Relaxed point defects in Ga2Al4O9 (P-3c1)

Each is one defect in a periodic cell, named by the atoms that it adds and removes. Nearby atoms may have rearranged, and its site needn't be the most stable one. Unless it was free, the lattice is the bulk crystal's, which may come from another functional.

One interstitial O atom (Al32Ga16O73, charge -2), loosely relaxed in r2SCAN:
121
Lattice="9.669 0 0 4.8345 8.3736 0 0 0 13.1524" pbc="T T T"
O 0.623 0.862 0.133
Al 4.772 2.772 0.223
Al 7.271 6.929 0.171
Al 12.072 6.977 0.234
Al 9.729 2.658 0.381
O 7.969 2.599 1.048
O 3.024 0.115 1.056
O 7.88 0.111 1.082
O 5.739 1.426 1.063
O 3.101 2.595 1.066
O 5.501 4.268 1.056
O 10.388 4.329 1.066
O 3.382 5.631 1.064
O 8.217 5.6 1.067
O 5.628 6.758 1.065
O 10.415 6.821 1.07
Ga 9.707 0.075 1.793
Ga 7.237 4.162 1.881
Ga 9.605 8.36 1.89
O 10.334 1.953 2.02
Ga 2.449 4.209 1.957
Al 7.194 1.356 2.44
Al 4.864 5.611 2.426
Al 9.68 5.582 2.423
Al 2.401 1.461 2.516
O 4.068 1.331 3.291
O 6.47 2.86 3.266
O 8.821 4.144 3.251
O 4.023 4.236 3.282
O 6.518 5.494 3.273
O 11.321 5.552 3.283
O 4.072 7.047 3.27
O 8.883 7.037 3.269
O 11.14 8.348 3.281
O 6.375 8.357 3.295
O 8.664 1.239 3.473
O 1.906 3 3.485
Al 9.784 2.65 3.764
Al 4.838 2.82 4.132
Al 7.246 6.961 4.125
Al 12.088 6.995 4.117
Ga 14.47 8.36 4.648
Ga 7.305 4.146 4.655
Ga 9.673 8.371 4.664
Ga 12.09 4.223 4.771
O 10.452 1.558 5.425
O 5.609 1.546 5.489
O 3.427 2.753 5.539
O 5.546 4.072 5.497
O 10.369 4.111 5.538
O 8.023 5.745 5.475
O 12.875 5.751 5.508
O 5.801 6.929 5.487
O 10.632 6.927 5.498
O 12.758 8.222 5.529
O 7.942 8.26 5.492
O 8.177 2.759 5.561
Al 2.411 1.4 6.324
Al 7.261 1.389 6.336
Al 4.859 5.577 6.34
Al 9.666 5.582 6.334
Al 9.657 2.798 6.714
Al 4.845 2.778 6.805
Al 7.252 6.981 6.796
Al 12.099 6.976 6.815
O 1.72 0.11 7.641
O 6.559 0.107 7.642
O 3.871 1.432 7.643
O 8.723 1.428 7.64
O 1.643 2.617 7.629
O 4.152 4.293 7.648
O 8.993 4.308 7.642
O 6.303 5.613 7.629
O 8.907 6.812 7.63
O 6.469 2.611 7.657
O 11.137 5.63 7.66
O 4.079 6.799 7.651
Ga 2.413 4.165 8.476
Ga 7.263 4.167 8.454
Ga 9.677 8.366 8.468
Ga 14.493 8.358 8.551
Al 2.41 1.374 9
Al 7.26 1.385 9.01
Al 4.829 5.57 9.01
Al 9.682 5.564 9
O 3.18 2.839 9.846
O 7.999 2.896 9.792
O 8.029 5.495 9.825
O 5.604 7.007 9.822
O 10.452 7.026 9.846
O 8.178 8.341 9.789
O 12.955 8.351 9.816
O 0.779 1.314 9.892
O 5.604 1.314 9.859
O 5.706 4.174 9.851
O 10.552 4.169 9.855
O 3.182 5.492 9.861
Al 7.257 6.929 10.613
Al 4.828 2.777 10.697
Al 9.623 2.787 10.726
Al 12.12 6.989 10.698
Ga 7.254 4.143 11.24
Ga 12.062 4.176 11.239
Ga 9.662 8.33 11.226
Ga 0.071 0.091 11.488
O 8.657 1.631 11.841
O 6.779 8.117 11.868
O 4.05 1.528 12.049
O 6.221 2.743 12.059
O 11.113 2.747 12.065
O 4.114 4.056 12.068
O 8.979 4.064 12.062
O 6.483 5.683 12.056
O 11.343 5.74 12.068
O 8.77 6.861 12.059
O 13.556 6.94 12.071
O 11.381 8.237 12.066
Al 2.379 1.295 12.808
Al 7.204 1.403 12.879
Al 9.693 5.529 12.906
Al 4.833 5.559 12.908

One interstitial O atom (Al32Ga16O73), loosely relaxed in r2SCAN:
121
Lattice="9.669 0 0 4.8345 8.3736 0 0 0 13.1524" pbc="T T T"
Al 4.827 2.775 0.221
Al 9.643 2.846 0.206
Al 7.24 6.955 0.214
Al 12.079 6.97 0.22
O 0.773 0.93 0.531
O 8.004 2.617 1.043
O 10.356 4.369 1.048
O 3.067 0.122 1.069
O 7.908 0.096 1.084
O 5.789 1.43 1.064
O 3.176 2.606 1.061
O 5.515 4.265 1.069
O 3.377 5.616 1.063
O 8.208 5.624 1.068
O 5.604 6.74 1.078
O 10.424 6.837 1.057
O 10.55 1.953 1.613
Ga 7.253 4.171 1.891
Ga 12.081 4.183 1.897
Ga 9.655 8.369 1.889
Ga 4.775 8.247 1.954
Al 7.239 1.376 2.434
Al 4.843 5.527 2.428
Al 9.668 5.583 2.425
Al 2.458 1.425 2.513
O 4.088 1.319 3.296
O 8.859 1.277 3.329
O 6.491 2.849 3.279
O 3.958 4.168 3.281
O 8.794 4.164 3.266
O 6.492 5.491 3.282
O 11.315 5.516 3.276
O 4.065 6.995 3.292
O 8.892 7.045 3.272
O 6.351 8.366 3.26
O 11.188 8.358 3.284
O 1.702 2.903 3.389
Al 4.846 2.79 4.14
Al 9.666 2.774 4.138
Al 7.245 6.966 4.119
Al 12.075 6.964 4.129
Ga 2.419 4.187 4.685
Ga 7.259 4.176 4.658
Ga 9.673 8.359 4.666
Ga 14.491 8.366 4.685
O 5.604 1.545 5.49
O 10.433 1.545 5.497
O 3.394 2.738 5.506
O 8.217 2.738 5.494
O 5.526 4.062 5.49
O 10.348 4.069 5.509
O 8.017 5.737 5.483
O 12.851 5.732 5.497
O 5.797 6.924 5.484
O 10.631 6.916 5.491
O 12.763 8.239 5.499
O 7.932 8.253 5.478
Al 2.419 1.39 6.332
Al 7.25 1.385 6.331
Al 4.836 5.571 6.332
Al 9.663 5.573 6.334
Al 4.833 2.78 6.807
Al 9.668 2.787 6.809
Al 7.25 6.97 6.797
Al 12.084 6.965 6.807
O 1.73 0.105 7.637
O 6.562 0.104 7.642
O 3.868 1.431 7.643
O 8.703 1.431 7.642
O 1.651 2.62 7.646
O 6.483 2.619 7.638
O 4.148 4.291 7.645
O 8.979 4.296 7.647
O 6.286 5.617 7.635
O 11.119 5.619 7.649
O 4.067 6.803 7.639
O 8.9 6.807 7.636
Ga 2.416 4.175 8.476
Ga 7.246 4.177 8.469
Ga 4.833 8.358 8.469
Ga 9.667 8.362 8.467
Al 2.418 1.383 9.003
Al 7.248 1.385 9.003
Al 4.827 5.571 9.006
Al 9.667 5.569 9.006
O 0.766 1.32 9.845
O 5.601 1.317 9.847
O 8.005 2.868 9.826
O 5.711 4.177 9.847
O 8.016 5.504 9.847
O 5.593 7.032 9.833
O 10.437 7.032 9.847
O 8.147 8.357 9.83
O 12.968 8.356 9.837
O 3.176 2.846 9.859
O 10.551 4.171 9.858
O 3.178 5.498 9.855
Al 4.834 2.783 10.693
Al 9.646 2.777 10.682
Al 7.247 6.961 10.675
Al 12.089 6.967 10.696
Ga 9.658 0.002 11.225
Ga 7.242 4.172 11.228
Ga 12.074 4.174 11.243
Ga 9.677 8.35 11.212
O 4.082 1.535 12.044
O 8.83 1.587 11.966
O 6.605 8.202 11.966
O 6.271 2.737 12.054
O 11.113 2.729 12.09
O 4.135 4.055 12.064
O 8.979 4.085 12.056
O 6.481 5.716 12.06
O 11.322 5.743 12.055
O 8.709 6.924 12.058
O 13.546 6.931 12.07
O 11.399 8.248 12.054
Al 2.453 1.34 12.831
Al 7.242 1.389 12.889
Al 4.831 5.56 12.903
Al 9.67 5.601 12.902

One interstitial O atom (Al32Ga16O73, charge +2, atomic moments summing to 1.8 μB), loosely relaxed in r2SCAN:
121
Lattice="9.669 0 0 4.8345 8.3736 0 0 0 13.1524" pbc="T T T"
Al 4.833 2.806 0.191
Al 9.643 2.798 0.194
Al 7.263 7.012 0.2
Al 12.076 7.003 0.204
O 5.571 4.352 1.033
O 3.401 5.649 1.045
O 5.602 6.893 1.026
O 7.928 0.134 1.067
O 3.104 0.152 1.073
O 0.974 1.487 1.072
O 5.78 1.477 1.103
O 8.005 2.637 1.075
O 3.161 2.69 1.067
O 10.287 4.318 1.05
O 8.214 5.669 1.07
O 10.437 6.82 1.073
Ga 11.972 4.258 1.796
Ga 9.667 0.08 1.883
Ga 7.306 4.211 1.884
Ga 9.676 8.369 1.88
Al 4.932 5.79 2.313
Al 2.405 1.398 2.428
Al 7.262 1.352 2.409
Al 9.656 5.602 2.43
O 4.548 3.363 2.787
O 1.529 0.004 3.273
O 4.055 1.243 3.334
O 8.913 1.331 3.267
O 1.707 2.906 3.285
O 8.781 4.188 3.281
O 3.931 4.478 3.256
O 6.489 5.498 3.252
O 11.329 5.496 3.263
O 8.894 7.041 3.296
O 13.747 7.085 3.259
O 11.193 8.348 3.288
O 6.573 2.766 3.392
Al 9.669 2.778 4.13
Al 7.233 6.972 4.136
Al 12.109 6.96 4.124
Al 4.986 2.529 4.379
Ga 7.283 4.184 4.701
Ga 9.678 8.227 4.706
Ga 4.844 8.362 4.677
Ga 12.02 4.141 4.756
O 10.45 1.548 5.474
O 3.424 2.714 5.474
O 8.218 2.711 5.498
O 5.532 3.993 5.482
O 10.318 4.045 5.499
O 8.024 5.733 5.491
O 12.872 5.688 5.458
O 5.803 6.897 5.472
O 10.665 6.855 5.498
O 7.939 8.231 5.494
O 12.783 8.215 5.491
O 5.614 1.412 5.59
Al 2.421 1.366 6.342
Al 4.847 5.543 6.33
Al 7.29 1.343 6.374
Al 9.661 5.554 6.37
Al 9.669 2.764 6.824
Al 12.097 6.945 6.827
Al 7.249 6.953 6.821
Al 4.841 2.766 6.92
O 1.731 0.095 7.639
O 8.716 1.416 7.649
O 1.661 2.613 7.631
O 4.148 4.285 7.648
O 6.287 5.596 7.631
O 11.125 5.599 7.646
O 4.078 6.785 7.636
O 8.907 6.797 7.645
O 6.585 0.078 7.669
O 3.862 1.417 7.662
O 6.501 2.6 7.664
O 8.985 4.28 7.652
Ga 2.413 4.167 8.484
Ga 7.259 4.172 8.479
Ga 4.838 8.347 8.472
Ga 9.677 8.346 8.483
Al 2.415 1.382 9.018
Al 7.253 1.38 9.032
Al 4.833 5.574 9.012
Al 9.669 5.572 9.025
O 5.6 7.042 9.848
O 5.595 1.318 9.861
O 10.432 1.324 9.854
O 3.176 2.857 9.853
O 8.013 2.855 9.858
O 5.722 4.181 9.852
O 10.556 4.179 9.857
O 3.18 5.505 9.855
O 8.013 5.507 9.853
O 10.43 7.041 9.862
O 8.142 8.368 9.854
O 12.981 8.367 9.859
Al 4.828 2.791 10.685
Al 9.662 2.792 10.689
Al 7.252 6.981 10.682
Al 12.085 6.977 10.687
Ga 4.829 0.014 11.233
Ga 9.668 0.016 11.219
Ga 7.245 4.189 11.224
Ga 12.076 4.194 11.223
O 13.524 6.953 12.049
O 4.061 1.573 12.072
O 8.899 1.565 12.068
O 6.276 2.753 12.067
O 11.114 2.762 12.071
O 4.145 4.081 12.057
O 8.969 4.082 12.059
O 6.483 5.754 12.062
O 11.318 5.751 12.073
O 8.695 6.949 12.061
O 6.563 8.272 12.056
O 11.388 8.273 12.074
Al 4.819 5.61 12.825
Al 2.406 1.405 12.88
Al 7.244 1.412 12.89
Al 9.652 5.602 12.879

One interstitial O atom (Al32Ga16O73, charge -1, atomic moments summing to 0.9 μB), loosely relaxed in r2SCAN:
121
Lattice="9.669 0 0 4.8345 8.3736 0 0 0 13.1524" pbc="T T T"
Al 9.693 2.799 0.248
Al 12.101 6.974 0.242
Al 4.895 2.74 0.325
Al 7.229 6.957 0.267
O 7.973 0.095 1.095
O 0.965 1.447 1.092
O 3.182 2.626 1.081
O 8.076 2.649 1.096
O 5.535 4.289 1.103
O 10.361 4.322 1.088
O 3.379 5.609 1.086
O 8.222 5.619 1.089
O 5.577 6.783 1.094
O 10.434 6.84 1.079
O 2.956 0.001 1.271
O 5.968 1.528 1.279
Ga 4.808 0.059 1.812
Ga 2.415 4.174 1.906
Ga 7.277 4.174 1.929
Ga 4.858 8.365 1.912
Al 9.676 5.607 2.45
Al 2.397 1.371 2.453
Al 7.286 1.391 2.52
Al 4.839 5.581 2.453
O 1.496 0.006 3.349
O 4.073 1.339 3.287
O 8.918 1.333 3.32
O 1.658 2.86 3.299
O 3.957 4.185 3.298
O 8.803 4.199 3.308
O 6.492 5.521 3.298
O 11.33 5.511 3.295
O 4.068 7.04 3.303
O 8.915 7.042 3.32
O 11.221 8.364 3.326
O 6.523 2.885 3.354
Al 4.845 2.793 4.146
Al 9.68 2.801 4.149
Al 7.26 6.983 4.14
Al 12.09 6.974 4.144
Ga 9.68 8.369 4.636
Ga 0.006 0.001 4.685
Ga 2.424 4.191 4.673
Ga 7.256 4.196 4.684
O 5.6 1.558 5.507
O 10.432 1.567 5.507
O 3.385 2.75 5.503
O 8.221 2.752 5.52
O 5.523 4.08 5.512
O 10.36 4.082 5.506
O 8.018 5.745 5.511
O 12.855 5.749 5.508
O 5.801 6.929 5.516
O 10.641 6.935 5.51
O 7.946 8.264 5.502
O 12.783 8.267 5.52
Al 2.415 1.399 6.345
Al 4.839 5.588 6.35
Al 9.67 5.592 6.348
Al 7.247 1.403 6.355
Al 4.832 2.799 6.816
Al 9.664 2.792 6.818
Al 7.254 6.986 6.819
Al 12.088 6.994 6.816
O 1.716 0.125 7.637
O 3.872 1.444 7.649
O 1.638 2.636 7.633
O 4.153 4.328 7.635
O 8.909 6.808 7.646
O 6.563 0.121 7.665
O 8.699 1.449 7.671
O 6.483 2.64 7.663
O 8.986 4.302 7.66
O 6.29 5.64 7.666
O 11.12 5.645 7.656
O 4.069 6.832 7.66
Ga 12.07 4.208 8.445
Ga 0.008 0.011 8.501
Ga 7.256 4.196 8.491
Ga 9.66 8.364 8.499
Al 2.429 1.401 9.025
Al 7.251 1.392 9.031
Al 4.823 5.598 9.021
Al 9.659 5.592 9.036
O 3.161 2.983 9.707
O 8.111 8.285 9.759
O 8.15 0.006 9.868
O 0.783 1.337 9.88
O 5.602 1.329 9.864
O 8.006 2.855 9.88
O 5.714 4.198 9.861
O 10.533 4.2 9.872
O 8.007 5.491 9.866
O 12.848 5.543 9.869
O 5.598 7.048 9.876
O 10.434 7.053 9.88
Al 4.793 2.826 10.644
Al 9.664 2.8 10.73
Al 7.26 6.962 10.713
Al 12.086 6.992 10.727
Ga 12.08 4.189 11.24
Ga 4.825 0.035 11.302
Ga 7.232 4.159 11.267
Ga 4.842 8.366 11.268
O 3.566 1.677 11.396
O 8.909 1.552 12.084
O 6.247 2.698 12.094
O 11.083 2.781 12.097
O 4.147 4.035 12.086
O 8.961 4.073 12.083
O 6.472 5.714 12.088
O 11.318 5.743 12.085
O 8.681 6.9 12.062
O 13.558 6.908 12.084
O 6.565 8.229 12.107
O 11.467 8.247 12.075
O 4.449 0.991 12.943
Al 2.48 1.388 12.883
Al 4.826 5.548 12.928
Al 9.661 5.584 12.917
Al 7.28 1.386 12.966

One interstitial O atom (Al32Ga16O73, charge +1, atomic moments summing to 0.9 μB), loosely relaxed in r2SCAN:
121
Lattice="9.669 0 0 4.8345 8.3736 0 0 0 13.1524" pbc="T T T"
Al 4.838 2.828 0.226
Al 9.649 2.8 0.202
Al 7.267 7.016 0.202
Al 12.079 7.009 0.2
O 10.303 4.32 1.049
O 5.558 4.386 1.003
O 3.389 5.666 1.018
O 5.605 6.901 1.022
O 3.111 0.149 1.07
O 7.936 0.138 1.06
O 0.978 1.49 1.074
O 5.791 1.474 1.094
O 8.008 2.643 1.069
O 3.165 2.684 1.067
O 8.21 5.656 1.059
O 10.435 6.823 1.064
Ga 12 4.26 1.796
Ga 9.677 0.08 1.883
Ga 7.264 4.204 1.88
Ga 9.679 8.368 1.895
Al 4.911 5.768 2.291
Al 2.443 1.396 2.447
Al 7.267 1.359 2.416
Al 9.649 5.585 2.429
O 4.518 3.392 2.918
O 6.474 5.494 3.248
O 4.08 1.177 3.344
O 8.926 1.329 3.267
O 1.715 2.9 3.291
O 8.78 4.174 3.276
O 3.873 4.545 3.262
O 11.314 5.503 3.266
O 8.887 6.999 3.293
O 13.748 7.09 3.254
O 11.209 8.344 3.284
O 6.371 8.371 3.275
O 6.579 2.766 3.382
Al 9.676 2.778 4.125
Al 7.232 6.954 4.128
Al 12.106 6.962 4.119
Al 4.975 2.494 4.361
Ga 12.043 4.147 4.742
Ga 7.269 4.163 4.682
Ga 9.653 8.221 4.68
Ga 4.846 8.357 4.665
O 10.45 1.54 5.479
O 3.418 2.701 5.482
O 8.224 2.708 5.505
O 5.528 3.986 5.495
O 10.333 4.043 5.499
O 8.014 5.712 5.494
O 12.858 5.701 5.485
O 5.795 6.891 5.474
O 10.655 6.863 5.499
O 7.927 8.213 5.507
O 12.786 8.217 5.493
O 5.613 1.405 5.594
Al 2.419 1.357 6.342
Al 4.843 5.538 6.328
Al 7.289 1.342 6.37
Al 9.658 5.55 6.359
Al 9.669 2.762 6.815
Al 7.246 6.949 6.811
Al 12.096 6.943 6.819
Al 4.842 2.764 6.905
O 1.729 0.092 7.644
O 1.659 2.611 7.634
O 6.284 5.597 7.635
O 11.122 5.6 7.648
O 4.077 6.786 7.641
O 8.904 6.794 7.645
O 6.587 0.077 7.671
O 3.863 1.416 7.664
O 8.715 1.416 7.652
O 6.498 2.599 7.667
O 4.146 4.281 7.652
O 8.985 4.277 7.652
Ga 2.411 4.166 8.483
Ga 7.258 4.172 8.48
Ga 4.836 8.347 8.474
Ga 9.678 8.345 8.479
Al 2.415 1.383 9.017
Al 7.252 1.383 9.031
Al 4.833 5.575 9.01
Al 9.67 5.573 9.018
O 8.017 5.509 9.849
O 5.6 7.048 9.842
O 5.595 1.321 9.862
O 10.433 1.326 9.854
O 3.177 2.857 9.852
O 8.015 2.857 9.857
O 5.721 4.183 9.852
O 10.555 4.181 9.854
O 12.848 5.508 9.85
O 10.431 7.043 9.856
O 8.143 8.37 9.853
O 12.98 8.372 9.859
Al 4.829 2.794 10.7
Al 9.665 2.795 10.694
Al 7.252 6.982 10.685
Al 12.086 6.981 10.687
Ga 4.83 0.02 11.24
Ga 9.673 0.022 11.229
Ga 7.246 4.197 11.232
Ga 12.077 4.198 11.228
O 4.144 4.084 12.047
O 6.491 5.777 12.036
O 13.532 6.955 12.036
O 4.068 1.58 12.072
O 8.898 1.571 12.066
O 6.279 2.76 12.066
O 11.112 2.763 12.064
O 8.973 4.086 12.056
O 11.314 5.757 12.06
O 8.701 6.952 12.057
O 6.57 8.286 12.056
O 11.394 8.277 12.066
Al 4.834 5.607 12.828
Al 2.416 1.421 12.899
Al 7.241 1.417 12.899
Al 9.654 5.604 12.886
